Relaxed structures from a DFT study of TaF5 adsorbed on α-quartz SiO2(0001) with 9.7 geminal silanols per nm²

They can include metastable forms and reference structures, such as a clean host or a free molecule. Learned potentials proposed many of the starting structures, and made any amorphous part.

A slab (F5H28O84Si35Ta), relaxed in r2SCAN+rVV10 with the first 56 atoms held:
153
Lattice="12.8783 0 0 -6.4392 11.153 0 0 0 30" pbc="T T F"
O 4.898 0.035 5
H 0.004 0.703 5.009
O 0.299 1.628 5
H 8.283 2.296 5.009
O 8.578 3.221 5
H 3.683 3.89 5.009
O 3.978 4.815 5
H -0.916 5.483 5.009
O -0.621 6.408 5
H 7.363 7.076 5.009
O 7.658 8.001 5
H 2.764 8.669 5.009
O 3.058 9.595 5
H -1.836 10.263 5.009
H 6.634 0.006 5.192
H 2.035 1.599 5.192
H 10.314 3.192 5.192
H 5.714 4.786 5.192
H 1.115 6.379 5.192
H -3.485 7.972 5.192
H 4.794 9.565 5.192
O 7.541 0.274 5.441
O 2.942 1.867 5.441
O -1.658 3.46 5.441
O 6.621 5.053 5.441
O 2.022 6.647 5.441
O -2.578 8.24 5.441
O 5.701 9.833 5.441
Si 4.106 0.968 6.098
Si -0.493 2.562 6.098
Si 7.786 4.155 6.098
Si 3.187 5.748 6.098
Si -1.413 7.341 6.098
Si 6.866 8.935 6.098
Si 2.267 10.528 6.098
O 9.677 0.513 6.697
O 5.077 2.107 6.697
O 0.478 3.7 6.697
O 8.757 5.293 6.697
O 4.157 6.887 6.697
O -0.442 8.48 6.697
O -5.042 10.073 6.697
O -0.869 1.538 7.291
O 7.41 3.131 7.291
O 2.81 4.724 7.291
O -1.789 6.317 7.291
O 6.49 7.911 7.291
O 1.891 9.504 7.291
O -2.709 11.097 7.291
Si 10.744 0.739 7.89
Si 6.144 2.333 7.89
Si 1.545 3.926 7.89
Si -3.054 5.519 7.89
Si 5.224 7.113 7.89
Si 0.625 8.706 7.89
Si -3.974 10.299 7.89
O 6.619 0.91 8.474
O 2.023 2.509 8.488
O 10.293 4.095 8.479
O 5.676 5.692 8.499
O 1.104 7.286 8.479
O -3.502 8.879 8.485
O 4.788 10.476 8.486
O 10.055 1.569 9.091
O 5.47 3.167 9.101
O 0.868 4.763 9.095
O 9.153 6.353 9.099
O 4.546 7.951 9.094
O -0.05 9.542 9.098
O -4.651 11.132 9.095
Si 1.752 1.472 9.698
Si 10.011 3.064 9.689
Si 5.421 4.658 9.716
Si 0.838 6.26 9.697
Si -3.766 7.848 9.702
Si 4.512 9.444 9.698
Si -0.089 11.04 9.694
O 4.901 0.104 10.369
O 0.291 1.68 10.358
O 8.56 3.276 10.364
O 3.977 4.845 10.422
O -0.61 6.482 10.375
O 7.659 8.049 10.377
O 3.058 9.662 10.367
O 7.497 0.136 10.807
O 2.885 1.702 10.827
O -1.727 3.295 10.811
O 6.575 4.909 10.822
O 1.986 6.497 10.809
O -2.621 8.091 10.818
O 5.65 9.669 10.823
Si 4.188 1.024 11.494
Si -0.428 2.612 11.462
Si 7.871 4.219 11.484
Si 3.251 5.796 11.514
Si -1.316 7.422 11.486
Si 6.945 8.982 11.49
Si 2.354 10.607 11.473
O 9.865 0.543 11.987
O 5.247 2.123 12.014
O 0.631 3.731 11.957
O 8.959 5.299 11.986
O 4.321 6.873 12.044
O -0.257 8.525 11.996
O -4.867 10.077 11.999
O 3.753 0.156 12.785
O -0.844 1.787 12.787
O 7.422 3.389 12.794
O 2.737 4.984 12.82
O -1.758 6.577 12.789
O 6.497 8.145 12.796
O 1.901 9.774 12.78
Si 1.593 3.937 13.238
Si 10.782 0.884 13.282
Si 6.174 2.488 13.295
Si -2.986 5.644 13.267
Si 5.254 7.251 13.318
Si 0.645 8.896 13.293
Si -3.932 10.407 13.282
O 2.413 2.679 13.81
O -2.185 4.377 13.901
O 6.923 1.24 14
O 6.003 6.014 14.038
O 1.366 7.64 14.02
O -3.181 9.147 13.965
O 5.08 10.785 13.987
H 1.997 1.857 14.148
H 6.504 0.383 14.212
H 10.271 3.535 14.174
H -0.438 4.471 14.188
H -3.591 8.294 14.202
H 4.67 9.919 14.188
O 1.611 0.141 14.323
H 8.921 1.611 14.304
O 9.876 1.797 14.293
H 4.32 3.196 14.337
O 5.271 3.395 14.312
H 5.589 5.153 14.253
H 8.019 6.292 14.322
O 8.975 6.479 14.327
H 3.386 7.982 14.311
O 4.34 8.174 14.312
H -1.237 9.579 14.291
O -0.283 9.779 14.306
H -5.785 11.122 14.337
O 0.531 4.484 14.418
H 0.983 7.256 14.829
F 2.651 4.925 15.833
F 0.577 6.497 16.29
F 1.236 2.784 16.53
F -0.909 4.35 16.635
Ta 0.938 4.633 16.582
F 1.319 4.847 18.37

A slab (F5H28O84Si35Ta), relaxed in r2SCAN+rVV10 with the first 56 atoms held:
153
Lattice="12.8783 0 0 -6.4392 11.153 0 0 0 30" pbc="T T F"
O 4.898 0.035 5
H 0.004 0.703 5.009
O 0.299 1.628 5
H 8.283 2.296 5.009
O 8.578 3.221 5
H 3.683 3.89 5.009
O 3.978 4.815 5
H -0.916 5.483 5.009
O -0.621 6.408 5
H 7.363 7.076 5.009
O 7.658 8.001 5
H 2.764 8.669 5.009
O 3.058 9.595 5
H -1.836 10.263 5.009
H 6.634 0.006 5.192
H 2.035 1.599 5.192
H 10.314 3.192 5.192
H 5.714 4.786 5.192
H 1.115 6.379 5.192
H -3.485 7.972 5.192
H 4.794 9.565 5.192
O 7.541 0.274 5.441
O 2.942 1.867 5.441
O -1.658 3.46 5.441
O 6.621 5.053 5.441
O 2.022 6.647 5.441
O -2.578 8.24 5.441
O 5.701 9.833 5.441
Si 4.106 0.968 6.098
Si -0.493 2.562 6.098
Si 7.786 4.155 6.098
Si 3.187 5.748 6.098
Si -1.413 7.341 6.098
Si 6.866 8.935 6.098
Si 2.267 10.528 6.098
O 9.677 0.513 6.697
O 5.077 2.107 6.697
O 0.478 3.7 6.697
O 8.757 5.293 6.697
O 4.157 6.887 6.697
O -0.442 8.48 6.697
O -5.042 10.073 6.697
O -0.869 1.538 7.291
O 7.41 3.131 7.291
O 2.81 4.724 7.291
O -1.789 6.317 7.291
O 6.49 7.911 7.291
O 1.891 9.504 7.291
O -2.709 11.097 7.291
Si 10.744 0.739 7.89
Si 6.144 2.333 7.89
Si 1.545 3.926 7.89
Si -3.054 5.519 7.89
Si 5.224 7.113 7.89
Si 0.625 8.706 7.89
Si -3.974 10.299 7.89
O 6.597 0.912 8.498
O 2.024 2.506 8.478
O 10.297 4.099 8.486
O 5.707 5.697 8.486
O 1.1 7.283 8.473
O -3.495 8.882 8.488
O 4.774 10.468 8.478
O 10.073 1.573 9.099
O 5.466 3.171 9.094
O 0.871 4.762 9.098
O 9.147 6.352 9.095
O 4.535 7.943 9.091
O -0.049 9.54 9.101
O -4.651 11.136 9.095
Si 1.758 1.48 9.696
Si 10.034 3.069 9.703
Si 5.432 4.664 9.697
Si 0.832 6.26 9.694
Si -3.767 7.846 9.697
Si 4.491 9.438 9.689
Si -0.097 11.031 9.716
O 4.898 0.065 10.42
O 0.311 1.701 10.375
O 8.581 3.269 10.378
O 3.979 4.882 10.367
O -0.617 6.478 10.37
O 7.651 8.053 10.358
O 3.042 9.649 10.365
O 7.495 0.129 10.822
O 2.907 1.718 10.808
O -1.699 3.311 10.818
O 6.572 4.889 10.821
O 1.979 6.511 10.806
O -2.633 8.075 10.826
O 5.633 9.669 10.81
Si 4.173 1.017 11.512
Si -0.394 2.642 11.486
Si 7.866 4.202 11.49
Si 3.275 5.828 11.473
Si -1.33 7.398 11.494
Si 6.932 8.986 11.462
Si 2.352 10.592 11.485
O 9.88 0.518 11.987
O 5.243 2.094 12.043
O 0.666 3.743 11.997
O 8.932 5.298 11.999
O 4.348 6.917 11.986
O -0.273 8.497 12.014
O -4.888 10.106 11.956
O 3.66 0.203 12.817
O -0.838 1.797 12.79
O 7.418 3.366 12.797
O 2.821 4.997 12.781
O -1.765 6.529 12.784
O 6.516 8.162 12.787
O 1.902 9.762 12.795
Si -3.923 10.309 13.235
Si 10.814 0.863 13.268
Si 6.175 2.47 13.317
Si 1.567 4.117 13.295
Si -3.011 5.627 13.282
Si 5.266 7.257 13.281
Si 0.654 8.862 13.296
O -3.104 9.05 13.803
O 5.176 10.75 13.903
O 6.924 1.233 14.037
O 2.291 2.862 14.022
O -2.26 4.367 13.964
O 6.005 6.003 13.982
O 1.403 7.613 14.001
H -3.52 8.229 14.145
H 10.208 3.514 14.201
H 5.595 5.138 14.186
H 0.983 6.756 14.213
H 4.754 9.909 14.177
H -5.95 10.845 14.192
H 6.511 0.372 14.251
H 8.94 1.512 14.322
O 9.895 1.699 14.327
H 4.306 3.201 14.31
O 5.26 3.392 14.312
H -0.317 4.796 14.291
O 0.636 4.998 14.307
H 8.015 6.341 14.336
O 8.972 6.514 14.323
H 3.405 7.98 14.305
O 4.36 8.166 14.294
H -1.2 9.572 14.338
O -0.248 9.768 14.313
O -4.98 10.857 14.419
H 1.912 2.478 14.832
F 3.587 0.129 15.827
F 1.526 1.712 16.296
F -4.278 9.148 16.521
F 6.465 10.726 16.639
Ta -4.564 10.997 16.581
F 2.263 0.05 18.369

A slab (F5H28O84Si35Ta), relaxed in r2SCAN+rVV10 with the first 56 atoms held:
153
Lattice="12.8783 0 0 -6.4392 11.153 0 0 0 30" pbc="T T F"
O 4.898 0.035 5
H 0.004 0.703 5.009
O 0.299 1.628 5
H 8.283 2.296 5.009
O 8.578 3.221 5
H 3.683 3.89 5.009
O 3.978 4.815 5
H -0.916 5.483 5.009
O -0.621 6.408 5
H 7.363 7.076 5.009
O 7.658 8.001 5
H 2.764 8.669 5.009
O 3.058 9.595 5
H -1.836 10.263 5.009
H 6.634 0.006 5.192
H 2.035 1.599 5.192
H 10.314 3.192 5.192
H 5.714 4.786 5.192
H 1.115 6.379 5.192
H -3.485 7.972 5.192
H 4.794 9.565 5.192
O 7.541 0.274 5.441
O 2.942 1.867 5.441
O -1.658 3.46 5.441
O 6.621 5.053 5.441
O 2.022 6.647 5.441
O -2.578 8.24 5.441
O 5.701 9.833 5.441
Si 4.106 0.968 6.098
Si -0.493 2.562 6.098
Si 7.786 4.155 6.098
Si 3.187 5.748 6.098
Si -1.413 7.341 6.098
Si 6.866 8.935 6.098
Si 2.267 10.528 6.098
O 9.677 0.513 6.697
O 5.077 2.107 6.697
O 0.478 3.7 6.697
O 8.757 5.293 6.697
O 4.157 6.887 6.697
O -0.442 8.48 6.697
O -5.042 10.073 6.697
O -0.869 1.538 7.291
O 7.41 3.131 7.291
O 2.81 4.724 7.291
O -1.789 6.317 7.291
O 6.49 7.911 7.291
O 1.891 9.504 7.291
O -2.709 11.097 7.291
Si 10.744 0.739 7.89
Si 6.144 2.333 7.89
Si 1.545 3.926 7.89
Si -3.054 5.519 7.89
Si 5.224 7.113 7.89
Si 0.625 8.706 7.89
Si -3.974 10.299 7.89
O 6.619 0.91 8.474
O 2.024 2.509 8.488
O 10.293 4.095 8.478
O 5.676 5.691 8.498
O 1.104 7.286 8.478
O -3.502 8.879 8.485
O 4.789 10.476 8.486
O 10.054 1.569 9.091
O 5.469 3.167 9.101
O 0.867 4.763 9.095
O 9.152 6.353 9.099
O 4.545 7.951 9.094
O -0.05 9.541 9.098
O -4.652 11.132 9.095
Si 1.751 1.472 9.697
Si 10.01 3.064 9.688
Si 5.42 4.658 9.715
Si 0.837 6.26 9.696
Si -3.767 7.848 9.702
Si 4.511 9.444 9.697
Si -0.089 11.04 9.694
O 4.9 0.104 10.368
O 0.29 1.679 10.356
O 8.559 3.277 10.362
O 3.975 4.845 10.419
O -0.611 6.482 10.373
O 7.658 8.049 10.377
O 3.057 9.662 10.365
O 7.496 0.136 10.808
O 2.885 1.702 10.827
O -1.727 3.295 10.81
O 6.573 4.908 10.822
O 1.984 6.498 10.809
O -2.622 8.091 10.818
O 5.649 9.669 10.823
Si 4.188 1.024 11.493
Si -0.428 2.612 11.461
Si 7.87 4.219 11.483
Si 3.25 5.797 11.512
Si -1.317 7.422 11.485
Si 6.944 8.982 11.49
Si 2.354 10.606 11.473
O 9.865 0.542 11.986
O 5.247 2.122 12.013
O 0.631 3.73 11.954
O 8.957 5.3 11.984
O 4.32 6.874 12.042
O -0.257 8.524 11.995
O -4.867 10.077 11.999
O 3.753 0.155 12.784
O -0.844 1.786 12.785
O 7.422 3.389 12.793
O 2.737 4.984 12.818
O -1.759 6.577 12.788
O 6.497 8.144 12.796
O 1.901 9.772 12.78
Si 1.593 3.937 13.235
Si 10.783 0.883 13.281
Si 6.174 2.487 13.294
Si -2.987 5.643 13.265
Si 5.253 7.249 13.316
Si 0.645 8.894 13.292
Si -3.933 10.407 13.282
O 2.412 2.679 13.807
O -2.186 4.376 13.897
O 6.924 1.239 13.999
O 6.003 6.011 14.034
O 1.364 7.636 14.018
O -3.181 9.147 13.965
O 5.082 10.782 13.983
H 1.996 1.857 14.145
H 6.505 0.382 14.212
H 10.272 3.534 14.173
H -0.439 4.471 14.183
H 5.589 5.15 14.249
H -3.592 8.294 14.201
H 4.671 9.917 14.186
O 1.612 0.142 14.322
H 8.922 1.608 14.303
O 9.877 1.793 14.293
H 4.318 3.196 14.335
O 5.27 3.393 14.311
H 8.018 6.291 14.32
O 8.974 6.478 14.325
H 3.385 7.978 14.312
O 4.339 8.17 14.313
H -1.236 9.578 14.292
O -0.283 9.778 14.306
H -5.784 11.122 14.336
O 0.531 4.485 14.414
H 0.981 7.251 14.826
F 2.649 4.909 15.832
F 0.585 6.491 16.29
F 1.22 2.774 16.521
F -0.916 4.354 16.625
Ta 0.933 4.624 16.578
F 1.309 4.832 18.368

A slab (F5H28O84Si35Ta), relaxed in r2SCAN+rVV10 with the first 56 atoms held:
153
Lattice="12.8783 0 0 -6.4392 11.153 0 0 0 30" pbc="T T F"
O 4.898 0.035 5
H 0.004 0.703 5.009
O 0.299 1.628 5
H 8.283 2.296 5.009
O 8.578 3.221 5
H 3.683 3.89 5.009
O 3.978 4.815 5
H -0.916 5.483 5.009
O -0.621 6.408 5
H 7.363 7.076 5.009
O 7.658 8.001 5
H 2.764 8.669 5.009
O 3.058 9.595 5
H -1.836 10.263 5.009
H 6.634 0.006 5.192
H 2.035 1.599 5.192
H 10.314 3.192 5.192
H 5.714 4.786 5.192
H 1.115 6.379 5.192
H -3.485 7.972 5.192
H 4.794 9.565 5.192
O 7.541 0.274 5.441
O 2.942 1.867 5.441
O -1.658 3.46 5.441
O 6.621 5.053 5.441
O 2.022 6.647 5.441
O -2.578 8.24 5.441
O 5.701 9.833 5.441
Si 4.106 0.968 6.098
Si -0.493 2.562 6.098
Si 7.786 4.155 6.098
Si 3.187 5.748 6.098
Si -1.413 7.341 6.098
Si 6.866 8.935 6.098
Si 2.267 10.528 6.098
O 9.677 0.513 6.697
O 5.077 2.107 6.697
O 0.478 3.7 6.697
O 8.757 5.293 6.697
O 4.157 6.887 6.697
O -0.442 8.48 6.697
O -5.042 10.073 6.697
O -0.869 1.538 7.291
O 7.41 3.131 7.291
O 2.81 4.724 7.291
O -1.789 6.317 7.291
O 6.49 7.911 7.291
O 1.891 9.504 7.291
O -2.709 11.097 7.291
Si 10.744 0.739 7.89
Si 6.144 2.333 7.89
Si 1.545 3.926 7.89
Si -3.054 5.519 7.89
Si 5.224 7.113 7.89
Si 0.625 8.706 7.89
Si -3.974 10.299 7.89
O 6.596 0.912 8.499
O 2.025 2.507 8.479
O 10.296 4.099 8.486
O 5.707 5.697 8.486
O 1.1 7.284 8.475
O -3.496 8.882 8.488
O 4.774 10.468 8.479
O 10.071 1.573 9.098
O 5.465 3.171 9.093
O 0.869 4.761 9.097
O 9.146 6.352 9.095
O 4.534 7.943 9.091
O -0.05 9.54 9.101
O -4.652 11.136 9.095
Si 1.756 1.48 9.696
Si 10.03 3.068 9.702
Si 5.43 4.664 9.697
Si 0.83 6.259 9.694
Si -3.769 7.845 9.697
Si 4.49 9.438 9.689
Si -0.099 11.031 9.716
O 4.895 0.064 10.419
O 0.307 1.701 10.372
O 8.576 3.268 10.374
O 3.976 4.881 10.365
O -0.621 6.476 10.367
O 7.648 8.052 10.355
O 3.039 9.65 10.362
O 7.492 0.128 10.824
O 2.903 1.715 10.811
O -1.705 3.309 10.82
O 6.568 4.888 10.823
O 1.975 6.508 10.809
O -2.636 8.074 10.828
O 5.63 9.667 10.812
Si 4.169 1.014 11.513
Si -0.398 2.64 11.485
Si 7.863 4.199 11.489
Si 3.272 5.824 11.473
Si -1.333 7.395 11.493
Si 6.93 8.983 11.461
Si 2.35 10.591 11.484
O 9.877 0.517 11.987
O 5.239 2.09 12.044
O 0.661 3.743 11.995
O 8.931 5.293 11.998
O 4.344 6.912 11.987
O -0.273 8.493 12.013
O -4.889 10.101 11.956
O 3.658 0.198 12.818
O -0.838 1.793 12.788
O 7.416 3.361 12.795
O 2.82 4.989 12.78
O -1.767 6.525 12.784
O 6.514 8.156 12.785
O 1.902 9.758 12.793
Si -3.924 10.303 13.235
Si 10.814 0.859 13.267
Si 6.174 2.465 13.317
Si 1.564 4.112 13.292
Si -3.013 5.623 13.281
Si 5.265 7.251 13.281
Si 0.655 8.857 13.295
O -3.105 9.044 13.802
O 5.176 10.744 13.898
O 6.924 1.226 14.034
O 2.281 2.854 14.019
O -2.26 4.363 13.964
O 6.004 5.997 13.98
O 1.404 7.608 13.998
H -3.522 8.222 14.142
H 6.51 0.366 14.249
H 10.208 3.51 14.202
H 5.594 5.133 14.186
H 0.985 6.751 14.21
H 4.755 9.903 14.174
H -5.953 10.836 14.191
H 8.942 1.505 14.324
O 9.898 1.693 14.329
H 4.307 3.195 14.315
O 5.261 3.386 14.315
H -0.318 4.796 14.29
O 0.635 4.996 14.306
H 8.012 6.335 14.334
O 8.969 6.509 14.322
H 3.404 7.975 14.305
O 4.359 8.16 14.296
H -1.201 9.564 14.336
O -0.249 9.761 14.312
O -4.983 10.846 14.419
H 1.896 2.47 14.827
F 3.583 0.128 15.826
F 1.512 1.703 16.289
F -4.272 9.142 16.527
F 6.464 10.711 16.64
Ta -4.567 10.991 16.58
F 2.259 0.052 18.368

A slab (F5H28O84Si35Ta), relaxed in r2SCAN+rVV10 with the first 56 atoms held:
153
Lattice="12.8783 0 0 -6.4392 11.153 0 0 0 30" pbc="T T F"
O 4.898 0.035 5
H 0.004 0.703 5.009
O 0.299 1.628 5
H 8.283 2.296 5.009
O 8.578 3.221 5
H 3.683 3.89 5.009
O 3.978 4.815 5
H -0.916 5.483 5.009
O -0.621 6.408 5
H 7.363 7.076 5.009
O 7.658 8.001 5
H 2.764 8.669 5.009
O 3.058 9.595 5
H -1.836 10.263 5.009
H 6.634 0.006 5.192
H 2.035 1.599 5.192
H 10.314 3.192 5.192
H 5.714 4.786 5.192
H 1.115 6.379 5.192
H -3.485 7.972 5.192
H 4.794 9.565 5.192
O 7.541 0.274 5.441
O 2.942 1.867 5.441
O -1.658 3.46 5.441
O 6.621 5.053 5.441
O 2.022 6.647 5.441
O -2.578 8.24 5.441
O 5.701 9.833 5.441
Si 4.106 0.968 6.098
Si -0.493 2.562 6.098
Si 7.786 4.155 6.098
Si 3.187 5.748 6.098
Si -1.413 7.341 6.098
Si 6.866 8.935 6.098
Si 2.267 10.528 6.098
O 9.677 0.513 6.697
O 5.077 2.107 6.697
O 0.478 3.7 6.697
O 8.757 5.293 6.697
O 4.157 6.887 6.697
O -0.442 8.48 6.697
O -5.042 10.073 6.697
O -0.869 1.538 7.291
O 7.41 3.131 7.291
O 2.81 4.724 7.291
O -1.789 6.317 7.291
O 6.49 7.911 7.291
O 1.891 9.504 7.291
O -2.709 11.097 7.291
Si 10.744 0.739 7.89
Si 6.144 2.333 7.89
Si 1.545 3.926 7.89
Si -3.054 5.519 7.89
Si 5.224 7.113 7.89
Si 0.625 8.706 7.89
Si -3.974 10.299 7.89
O 6.646 0.918 8.47
O 2.046 2.514 8.484
O 10.295 4.089 8.464
O 5.686 5.692 8.496
O 1.11 7.3 8.517
O -3.502 8.88 8.487
O 4.778 10.475 8.49
O 10.027 1.56 9.078
O 5.467 3.161 9.101
O 0.856 4.765 9.086
O 9.15 6.351 9.098
O 4.54 7.945 9.094
O -0.056 9.558 9.09
O -4.653 11.142 9.095
Si 1.746 1.486 9.693
Si 9.949 3.058 9.656
Si 5.407 4.656 9.706
Si 0.822 6.251 9.716
Si -3.777 7.847 9.699
Si 4.492 9.438 9.696
Si -0.074 11.055 9.694
O 0.272 1.743 10.31
O 8.483 3.29 10.277
O 4.92 0.175 10.357
O 3.944 4.839 10.366
O -0.639 6.473 10.365
O 7.642 8.056 10.357
O 3.039 9.637 10.369
O 7.506 0.13 10.819
O -1.837 3.267 10.826
O -2.644 8.088 10.827
O 5.629 9.668 10.82
O 2.851 1.703 10.855
O 6.522 4.898 10.853
O 1.946 6.434 10.869
Si -0.486 2.648 11.412
Si 4.169 1.027 11.509
Si 7.833 4.184 11.462
Si 3.235 5.716 11.524
Si -1.348 7.395 11.492
Si 6.915 8.963 11.482
Si 2.35 10.579 11.493
O 0.488 3.837 11.906
O 9.891 0.491 12
O 8.928 5.251 11.972
O -0.281 8.484 12.012
O -4.92 10.059 12.031
O 5.153 2.136 12.136
O 4.295 6.775 12.099
O 3.73 0.062 12.718
O -0.803 1.756 12.734
O 7.438 3.287 12.736
O 2.768 4.792 12.782
O -1.803 6.535 12.78
O 6.469 8.103 12.765
O 1.888 9.747 12.795
Si 1.405 4.071 13.218
Si 10.835 0.844 13.272
Si 6.187 2.456 13.35
Si -3.041 5.614 13.267
Si 5.255 7.203 13.335
Si 0.65 8.832 13.297
Si -3.92 10.328 13.275
H 1.073 1.91 13.485
O 1.75 2.542 13.786
O 5.171 10.745 13.947
O 6.917 1.176 14.009
O -2.268 4.374 13.966
O 1.42 7.572 13.964
O -3.196 9.07 13.961
O 6.051 6.015 14.077
H 10.216 3.511 14.2
H 0.985 6.743 14.235
H -3.613 8.213 14.193
H 4.748 9.891 14.177
H 6.476 0.342 14.26
H 8.979 1.533 14.315
O 9.931 1.732 14.301
O 0.599 4.96 14.308
H 5.717 5.105 14.267
H 7.951 6.304 14.292
O 8.91 6.491 14.285
H 3.403 7.964 14.34
O 4.357 8.155 14.317
O -0.253 9.698 14.343
O 1.588 0.042 14.351
O 5.489 3.48 14.404
H -0.356 4.763 14.371
H -1.204 9.503 14.368
H -5.808 10.976 14.359
H 4.654 3.265 14.857
F 3.849 1.186 15.152
F 3.06 3.473 15.648
F 0.306 1.813 15.746
Ta 2.184 1.755 15.914
F 2.327 0.166 16.879
F 2.057 2.494 17.609
